Relaxed structures: R-3c Al2O3(01-12) on I-42d CuInSe2(101)

3 cells of Al2O3(01-12) on 2 of CuInSe2(101), with [2-201] along [11-1]; the film is strained by +3.3% and −0.3% in the plane and −0.9% along its normal. The learned potential PET-MAD placed the film on the substrate, for up to three pairs of terminations. DFT then relaxed up to 6 Å on each side of the interface, with the rest of the substrate held and the rest of the film rigid, and the same atoms of each slab alone.

The interface (60 Al, 20 Cu, 20 In, 90 O and 40 Se atoms), relaxed in r2SCAN+rVV10:
230
Lattice="-2.893 6.4874 0 -8.6791 -6.4874 0 0 0 56" pbc="T T F"
Se -7.294 -0.687 6.775
Se -1.508 -0.687 6.775
Se -9.864 -3.128 7.943
Se -6.971 3.359 7.943
In -8.242 1.174 8.151
In -2.456 1.174 8.151
In -5.763 -1.331 8.717
In -2.87 5.156 8.717
Se -10.252 0.78 9.678
Se -4.465 0.78 9.678
Cu -8.823 -3.772 10
Cu -5.93 2.715 10
Se -7.387 -1.92 10.712
Se -4.494 4.567 10.712
Cu -8.661 0.029 11.341
Cu -2.875 0.029 11.341
Se -7.245 1.921 11.869
Se -1.458 1.921 11.869
In -5.786 -2.544 12.664
In -2.893 3.944 12.664
Se -9.951 -0.599 13.311
Se -4.165 -0.599 13.311
In -8.679 -5.142 13.958
In -5.786 1.345 13.958
Se -7.233 -3.12 14.762
Se -4.34 3.367 14.762
Cu -8.679 -1.253 15.253
Cu -2.893 -1.253 15.253
Se -7.407 0.691 15.9
Se -1.621 0.691 15.9
Cu -5.786 -3.852 16.548
Cu -2.893 2.635 16.548
Se -10.126 -1.986 17.039
Se -4.34 -1.986 17.039
In -8.679 -6.451 17.843
In -5.786 0.037 17.843
Se -7.058 -4.506 18.49
Se -4.165 1.981 18.49
In -8.679 -2.562 19.137
In -5.786 3.925 19.137
Se -7.233 -0.54 19.941
Se -1.446 -0.54 19.941
Cu -8.679 1.327 20.432
Cu -2.893 1.327 20.432
Se -4.514 -3.216 21.079
Se -1.621 3.271 21.079
Cu -5.786 -1.272 21.727
Cu -2.893 5.216 21.727
Se -10.126 0.595 22.218
Se -4.34 0.595 22.218
In -8.679 -3.87 23.021
In -5.786 2.617 23.021
Se -7.058 -1.926 23.669
Se -4.165 4.561 23.669
In -8.679 0.018 24.316
In -2.893 0.018 24.316
Se -7.233 2.041 25.12
Se -1.446 2.041 25.12
Cu -5.786 -2.58 25.611
Cu -2.893 3.907 25.611
Se -10.3 -0.636 26.258
Se -4.514 -0.636 26.258
Cu -8.634 -5.143 26.885
Cu -5.822 1.261 26.903
Se -4.405 3.165 27.302
Se -7.173 -3.313 27.43
In -8.523 -1.183 28.118
In -3.057 -1.446 28.264
Se -1.395 0.492 28.667
Se -7.046 0.844 28.916
In -2.883 2.547 29.302
In -5.928 -3.812 29.715
Se -9.897 -2.134 30.119
Cu -2.823 6.093 30.182
Se -4.573 -1.598 30.452
Cu -5.464 0.638 30.693
Se -7.215 -5.392 31.283
Cu -8.631 -3.527 31.416
Se -4.263 2.521 31.424
Cu -2.669 -1.988 31.688
O -8.493 -3.498 33.424
O -10.572 -1.725 33.45
O -6.536 0.754 33.429
O -4.647 5.108 33.358
O -5.703 -3.858 33.469
O -3.805 0.397 33.499
Al -7.145 -4.892 33.721
Al -3.32 3.723 33.727
Al -6.803 2.479 33.839
Al -8.758 -1.785 33.874
Al -5.258 -0.552 33.862
Al -1.997 0.345 33.869
O -8.844 -5.826 34.324
O -4.254 -2.122 34.377
O -6.89 -1.511 34.355
O -9.085 0.026 34.375
O -2.333 2.182 34.361
O -4.983 2.82 34.386
Al -9.277 -4.074 35.108
Al -5.92 -2.967 35.103
Al -10.779 -0.786 35.089
Al -7.367 0.257 35.118
Al -4.002 1.379 35.118
Al -5.43 4.562 35.13
O -7.298 -4.166 35.51
O -3.457 4.493 35.505
O -9.327 -2.269 35.561
O -2.545 -0.118 35.567
O -5.356 0.178 35.569
O -7.388 2.058 35.561
O -5.543 -2.349 36.817
O -7.585 -0.448 36.823
O -10.374 -0.185 36.808
O -0.829 1.714 36.819
O -3.606 1.98 36.818
O -5.654 3.875 36.833
Al -7.522 -4.855 37.196
Al -8.974 -1.618 37.211
Al -5.593 -0.534 37.221
Al -2.212 0.541 37.218
Al -7.04 2.703 37.218
Al -3.662 3.799 37.201
O -7.981 -3.062 37.902
O -1.227 -0.902 37.906
O -3.859 -0.308 37.908
O -6.053 1.264 37.914
O -8.685 1.853 37.902
O -1.935 4.017 37.901
Al -9.621 -3.916 38.583
Al -6.248 -2.837 38.583
Al -2.871 -1.753 38.583
Al -11.07 -0.675 38.583
Al -7.693 0.409 38.583
Al -4.319 1.487 38.583
O -8.232 -5.341 38.943
O -4.262 -2.928 38.944
O -6.304 -1.016 38.943
O -9.084 -0.766 38.944
O -2.333 1.397 38.944
O -4.375 3.309 38.943
O -6.467 -3.537 40.279
O -9.246 -3.288 40.28
O -2.496 -1.125 40.28
O -4.538 0.788 40.279
O -7.318 1.037 40.28
O -2.61 5.113 40.279
Al -7.857 -4.713 40.639
Al -9.301 -1.466 40.64
Al -5.928 -0.388 40.639
Al -2.551 0.697 40.64
Al -7.372 2.859 40.64
Al -3.999 3.937 40.639
O -4.937 -1.829 41.332
O -7.57 -1.244 41.334
O -9.758 0.333 41.332
O -0.819 0.919 41.334
O -3.008 2.495 41.332
O -5.641 3.081 41.334
Al -6.579 -2.685 42.025
Al -3.205 -1.607 42.025
Al -8.027 0.555 42.025
Al -4.65 1.64 42.025
Al -1.276 2.718 42.025
Al -2.721 5.964 42.025
O -7.97 -3.86 42.386
O -10.011 -1.948 42.385
O -3.261 0.214 42.385
O -6.041 0.465 42.386
O -8.082 2.377 42.385
O -4.112 4.79 42.386
O -3.424 -2.307 43.721
O -6.203 -2.057 43.722
O -8.246 -0.144 43.721
O -11.025 0.105 43.722
O -1.495 2.018 43.721
O -4.275 2.268 43.722
Al -8.187 -4.56 44.081
Al -4.814 -3.482 44.081
Al -9.636 -1.32 44.081
Al -6.258 -0.235 44.081
Al -2.885 0.843 44.081
Al -4.329 4.09 44.081
O -6.455 -4.338 44.775
O -8.644 -2.762 44.773
O -1.894 -0.599 44.773
O -4.527 -0.013 44.775
O -6.715 1.563 44.773
O -2.598 4.311 44.775
Al -6.912 -2.543 45.462
Al -3.534 -1.453 45.461
Al -8.356 0.71 45.461
Al -4.984 1.782 45.462
Al -1.606 2.872 45.461
Al -3.055 6.107 45.462
O -8.899 -5.053 45.853
O -4.921 -2.621 45.855
O -6.97 -0.728 45.853
O -9.743 -0.459 45.855
O -2.993 1.704 45.855
O -5.041 3.596 45.853
O -7.158 -3.244 47.117
O -9.929 -2.966 47.115
O -3.178 -0.803 47.115
O -5.23 1.081 47.117
O -8 1.359 47.115
O -3.301 5.406 47.117
Al -8.518 -4.441 47.574
Al -5.121 -3.315 47.574
Al -9.942 -1.153 47.574
Al -6.589 -0.116 47.574
Al -3.192 1.009 47.574
Al -4.661 4.209 47.574
O -5.612 -1.549 48.339
O -8.226 -0.926 48.338
O -10.434 0.613 48.339
O -1.476 1.236 48.338
O -3.683 2.776 48.339
O -6.297 3.399 48.338
Al -7.244 -2.54 48.829
Al -3.758 -1.205 48.829
Al -8.58 0.957 48.829
Al -5.315 1.785 48.829
Al -1.83 3.12 48.829
Al -3.386 6.109 48.829
O -5.959 -3.819 49.234
O -8.701 -3.475 49.234
O -10.78 -1.657 49.234
O -1.951 -1.312 49.234
O -4.03 0.506 49.234
O -6.773 0.85 49.234

The strained slab of R-3c Al2O3(01-12) alone (60 Al and 90 O atoms), relaxed in r2SCAN+rVV10:
150
Lattice="-2.893 6.4874 0 -8.6791 -6.4874 0 0 0 28.8" pbc="T T F"
O -5.735 -3.922 6.504
O -8.476 -3.58 6.506
O -10.556 -1.76 6.504
O -3.806 0.403 6.504
O -6.548 0.745 6.506
O -4.619 5.07 6.506
Al -7.189 -4.86 6.907
Al -8.747 -1.869 6.907
Al -5.261 -0.535 6.907
Al -1.996 0.293 6.907
Al -6.818 2.456 6.907
Al -3.332 3.789 6.907
O -8.825 -5.851 7.404
O -4.281 -2.147 7.406
O -6.896 -1.526 7.404
O -9.103 0.016 7.406
O -2.352 2.178 7.406
O -4.967 2.799 7.404
Al -9.309 -4.086 8.163
Al -5.914 -2.96 8.161
Al -10.735 -0.798 8.161
Al -7.381 0.239 8.163
Al -3.985 1.365 8.161
Al -5.452 4.564 8.163
O -7.271 -4.161 8.621
O -9.322 -2.273 8.621
O -2.571 -0.111 8.621
O -5.343 0.164 8.621
O -7.393 2.052 8.621
O -3.414 4.489 8.621
O -5.536 -2.349 9.879
O -7.583 -0.453 9.878
O -10.358 -0.186 9.879
O -0.832 1.71 9.878
O -3.607 1.976 9.879
O -5.654 3.872 9.878
Al -7.518 -4.859 10.277
Al -8.968 -1.624 10.278
Al -5.589 -0.534 10.277
Al -2.217 0.538 10.278
Al -7.039 2.701 10.278
Al -3.66 3.791 10.277
O -7.98 -3.065 10.973
O -1.23 -0.902 10.973
O -3.858 -0.311 10.973
O -6.051 1.26 10.973
O -8.68 1.851 10.973
O -1.929 4.014 10.973
Al -9.62 -3.918 11.647
Al -6.246 -2.84 11.646
Al -2.869 -1.755 11.647
Al -11.068 -0.677 11.646
Al -7.691 0.407 11.647
Al -4.318 1.485 11.646
O -8.231 -5.343 12.006
O -4.26 -2.93 12.007
O -6.302 -1.018 12.006
O -9.082 -0.768 12.007
O -2.332 1.395 12.007
O -4.373 3.307 12.006
O -6.465 -3.539 13.342
O -9.245 -3.29 13.343
O -2.494 -1.127 13.343
O -4.537 0.786 13.342
O -7.316 1.035 13.343
O -2.608 5.111 13.342
Al -7.855 -4.715 13.703
Al -9.299 -1.468 13.703
Al -5.926 -0.39 13.703
Al -2.549 0.695 13.703
Al -7.371 2.857 13.703
Al -3.998 3.935 13.703
O -4.935 -1.832 14.395
O -7.568 -1.246 14.397
O -9.757 0.331 14.395
O -0.818 0.917 14.397
O -3.006 2.493 14.395
O -5.639 3.079 14.397
Al -6.577 -2.688 15.089
Al -3.203 -1.609 15.088
Al -8.025 0.553 15.088
Al -4.648 1.637 15.089
Al -1.275 2.715 15.088
Al -2.719 5.962 15.089
O -7.968 -3.862 15.449
O -10.009 -1.95 15.448
O -3.259 0.212 15.448
O -6.039 0.462 15.449
O -8.081 2.375 15.448
O -4.111 4.787 15.449
O -3.422 -2.309 16.784
O -6.202 -2.06 16.785
O -8.244 -0.146 16.784
O -11.023 0.103 16.785
O -1.494 2.016 16.784
O -4.273 2.265 16.785
Al -8.185 -4.563 17.145
Al -4.812 -3.485 17.145
Al -9.634 -1.322 17.145
Al -6.256 -0.238 17.145
Al -2.883 0.84 17.145
Al -4.328 4.087 17.145
O -6.454 -4.34 17.839
O -8.643 -2.764 17.837
O -1.892 -0.601 17.837
O -4.525 -0.016 17.839
O -6.714 1.561 17.837
O -2.596 4.309 17.839
Al -6.911 -2.545 18.526
Al -3.533 -1.455 18.525
Al -8.354 0.707 18.525
Al -4.982 1.78 18.526
Al -1.604 2.87 18.525
Al -3.053 6.105 18.526
O -8.897 -5.056 18.917
O -4.92 -2.624 18.918
O -6.968 -0.731 18.917
O -9.741 -0.461 18.918
O -2.991 1.701 18.918
O -5.04 3.594 18.917
O -7.157 -3.246 20.18
O -9.927 -2.968 20.178
O -3.177 -0.805 20.178
O -5.228 1.079 20.18
O -7.998 1.357 20.178
O -3.299 5.404 20.18
Al -8.517 -4.443 20.637
Al -5.119 -3.318 20.637
Al -9.941 -1.155 20.637
Al -6.588 -0.118 20.637
Al -3.19 1.007 20.637
Al -4.659 4.207 20.637
O -5.61 -1.551 21.402
O -8.224 -0.928 21.402
O -10.432 0.611 21.402
O -1.474 1.234 21.402
O -3.682 2.774 21.402
O -6.296 3.397 21.402
Al -7.242 -2.542 21.893
Al -3.757 -1.208 21.892
Al -8.578 0.955 21.892
Al -5.313 1.782 21.893
Al -1.828 3.117 21.892
Al -3.384 6.107 21.893
O -5.957 -3.821 22.297
O -8.7 -3.477 22.297
O -10.779 -1.659 22.297
O -1.949 -1.315 22.297
O -4.028 0.504 22.297
O -6.771 0.848 22.297

The interface (60 Al, 20 Cu, 20 In, 90 O and 40 Se atoms), relaxed in r2SCAN+rVV10:
230
Lattice="-2.893 6.4874 0 -8.6791 -6.4874 0 0 0 56" pbc="T T F"
Se -7.071 -4.429 6.81
Se -4.178 2.059 6.81
Cu -8.678 -5.808 7.584
Cu -5.785 0.68 7.584
Cu -8.384 -3.112 8.179
Cu -5.491 3.376 8.179
Se -7.375 -0.758 8.358
Se -1.589 -0.758 8.358
In -8.797 1.386 9.002
In -3.01 1.387 9.002
Se -10.034 -3.203 9.817
Se -7.141 3.284 9.817
In -5.808 -1.179 10.406
In -2.915 5.309 10.406
Se -10.117 0.802 11.208
Se -4.331 0.802 11.208
Cu -8.679 -3.834 11.7
Cu -5.786 2.654 11.7
Se -7.407 -1.889 12.348
Se -4.514 4.598 12.348
Cu -8.679 0.055 12.995
Cu -2.893 0.055 12.995
Se -7.233 1.921 13.486
Se -1.446 1.921 13.486
In -5.786 -2.544 14.29
In -2.893 3.944 14.29
Se -9.951 -0.599 14.937
Se -4.165 -0.599 14.937
In -8.679 -5.142 15.585
In -5.786 1.345 15.585
Se -7.233 -3.12 16.388
Se -4.34 3.367 16.388
Cu -8.679 -1.253 16.879
Cu -2.893 -1.253 16.879
Se -7.407 0.691 17.527
Se -1.621 0.691 17.527
Cu -5.786 -3.852 18.174
Cu -2.893 2.635 18.174
Se -10.126 -1.986 18.665
Se -4.34 -1.986 18.665
In -8.679 -6.451 19.469
In -5.786 0.037 19.469
Se -7.058 -4.506 20.116
Se -4.165 1.981 20.116
In -8.679 -2.562 20.763
In -5.786 3.925 20.763
Se -7.233 -0.54 21.567
Se -1.446 -0.54 21.567
Cu -8.679 1.327 22.058
Cu -2.893 1.327 22.058
Se -4.514 -3.216 22.706
Se -1.621 3.271 22.706
Cu -5.786 -1.272 23.353
Cu -2.893 5.216 23.353
Se -10.126 0.595 23.844
Se -4.34 0.595 23.844
In -8.679 -3.87 24.648
In -5.786 2.617 24.648
Se -7.058 -1.926 25.295
Se -4.165 4.561 25.295
In -8.679 0.018 25.942
In -2.893 0.018 25.942
Se -7.228 2.086 26.736
Se -1.473 2.01 26.764
Cu -2.874 3.936 27.242
Cu -5.922 -2.628 27.328
Se -4.588 -0.618 27.798
Se -10.18 -0.686 27.896
Cu -5.648 1.502 28.448
Cu -8.992 -5.465 28.653
Se -7.341 -3.741 28.994
Se -4.301 3.408 29.128
In -8.08 -1.319 29.508
In -3.121 -1.204 29.881
Se -6.638 0.623 30.405
Se -1.597 0.773 30.721
In -8.776 1.849 31.067
In -2.54 3.281 31.067
Se -5.023 -2.255 31.299
Se -9.889 -0.955 31.346
O -9.378 1.59 33.235
O -2.688 3.631 33.256
O -7.264 -0.263 33.438
O -5.321 4.115 33.378
O -9.216 -4.556 33.453
O -4.497 -0.489 33.484
Al -4.276 -2.264 33.605
Al -9.103 -0.229 33.661
Al -7.793 -3.569 33.843
Al -5.821 0.722 33.8
Al -3.928 5.083 33.806
Al -2.38 1.949 33.878
O -6.164 -2.654 34.325
O -10.974 -0.519 34.298
O -6.811 2.305 34.27
O -8.77 -2.037 34.355
O -1.991 0.155 34.375
O -4.204 1.73 34.362
Al -5.218 3.16 35.046
Al -9.007 -5.543 35.072
Al -10.466 -2.222 35.118
Al -7.105 -1.18 35.068
Al -3.749 -0.104 35.11
Al -8.504 2.1 35.051
O -7.641 -4.362 35.496
O -3.694 -1.92 35.487
O -5.759 0.011 35.544
O -8.57 0.287 35.46
O -1.786 2.471 35.532
O -3.779 4.32 35.489
O -5.439 -3.705 36.776
O -7.495 -1.801 36.776
O -10.265 -1.524 36.795
O -0.73 0.361 36.78
O -3.508 0.62 36.795
O -5.56 2.53 36.78
Al -7.42 -3.621 37.167
Al -4.054 -2.53 37.162
Al -8.874 -0.349 37.155
Al -5.511 0.72 37.182
Al -2.13 1.799 37.183
Al -3.578 5.031 37.176
O -9.162 -3.838 37.859
O -2.411 -1.673 37.861
O -5.042 -1.089 37.871
O -7.244 0.489 37.862
O -9.866 1.08 37.868
O -3.115 3.243 37.871
Al -8.706 -5.633 38.545
Al -10.154 -2.392 38.546
Al -6.777 -1.308 38.545
Al -3.404 -0.23 38.546
Al -8.226 1.932 38.546
Al -4.849 3.017 38.545
O -6.722 -3.13 38.905
O -8.763 -1.218 38.906
O -2.013 0.945 38.906
O -4.793 1.195 38.905
O -6.835 3.107 38.906
O -2.864 5.52 38.905
O -8.487 -4.934 40.241
O -3.779 -0.858 40.242
O -6.558 -0.609 40.241
O -8.601 1.304 40.242
O -1.85 3.467 40.242
O -4.63 3.716 40.241
Al -7.097 -3.758 40.602
Al -3.724 -2.68 40.602
Al -8.546 -0.518 40.602
Al -5.169 0.567 40.602
Al -1.796 1.645 40.602
Al -3.24 4.892 40.602
O -5.456 -2.902 41.296
O -8.089 -2.316 41.294
O -10.277 -0.74 41.296
O -1.338 -0.154 41.294
O -3.527 1.423 41.296
O -6.16 2.009 41.294
Al -8.376 -5.785 41.987
Al -9.82 -2.538 41.987
Al -6.447 -1.46 41.987
Al -3.07 -0.376 41.987
Al -7.892 1.787 41.987
Al -4.518 2.865 41.987
O -6.984 -4.61 42.348
O -3.014 -2.197 42.347
O -5.056 -0.285 42.348
O -7.836 -0.035 42.347
O -1.086 2.127 42.347
O -3.127 4.04 42.348
O -6.822 -2.088 43.684
O -9.601 -1.839 43.683
O -0.072 0.074 43.684
O -2.851 0.324 43.683
O -4.893 2.237 43.684
O -7.673 2.486 43.683
Al -6.767 -3.91 44.044
Al -8.212 -0.663 44.044
Al -4.839 0.415 44.044
Al -1.461 1.499 44.044
Al -6.283 3.662 44.044
Al -2.91 4.74 44.044
O -8.499 -4.132 44.738
O -4.381 -1.384 44.736
O -6.57 0.193 44.738
O -9.203 0.779 44.736
O -2.453 2.941 44.736
O -4.641 4.518 44.738
Al -8.042 -5.928 45.425
Al -9.491 -2.693 45.424
Al -6.113 -1.603 45.425
Al -2.741 -0.53 45.424
Al -7.562 1.632 45.424
Al -4.184 2.722 45.425
O -6.055 -3.417 45.816
O -8.104 -1.524 45.817
O -10.877 -1.255 45.816
O -1.354 0.638 45.817
O -4.127 0.908 45.816
O -6.176 2.801 45.817
O -7.796 -5.226 47.079
O -9.847 -3.342 47.078
O -3.097 -1.18 47.078
O -5.867 -0.902 47.079
O -7.918 0.982 47.078
O -3.938 3.423 47.079
Al -6.436 -4.03 47.536
Al -7.905 -0.83 47.536
Al -4.507 0.295 47.536
Al -1.154 1.332 47.536
Al -5.976 3.495 47.536
Al -2.579 4.62 47.536
O -4.799 -3.219 48.301
O -7.413 -2.596 48.301
O -9.621 -1.057 48.301
O -0.663 -0.434 48.301
O -2.871 1.105 48.301
O -5.485 1.729 48.301
Al -9.267 -2.94 48.791
Al -5.782 -1.605 48.792
Al -2.517 -0.778 48.791
Al -10.604 0.557 48.792
Al -7.338 1.385 48.791
Al -3.853 2.72 48.792
O -8.995 -4.651 49.196
O -4.324 -0.671 49.196
O -7.067 -0.326 49.196
O -9.146 1.492 49.196
O -2.396 3.654 49.196
O -5.138 3.998 49.196
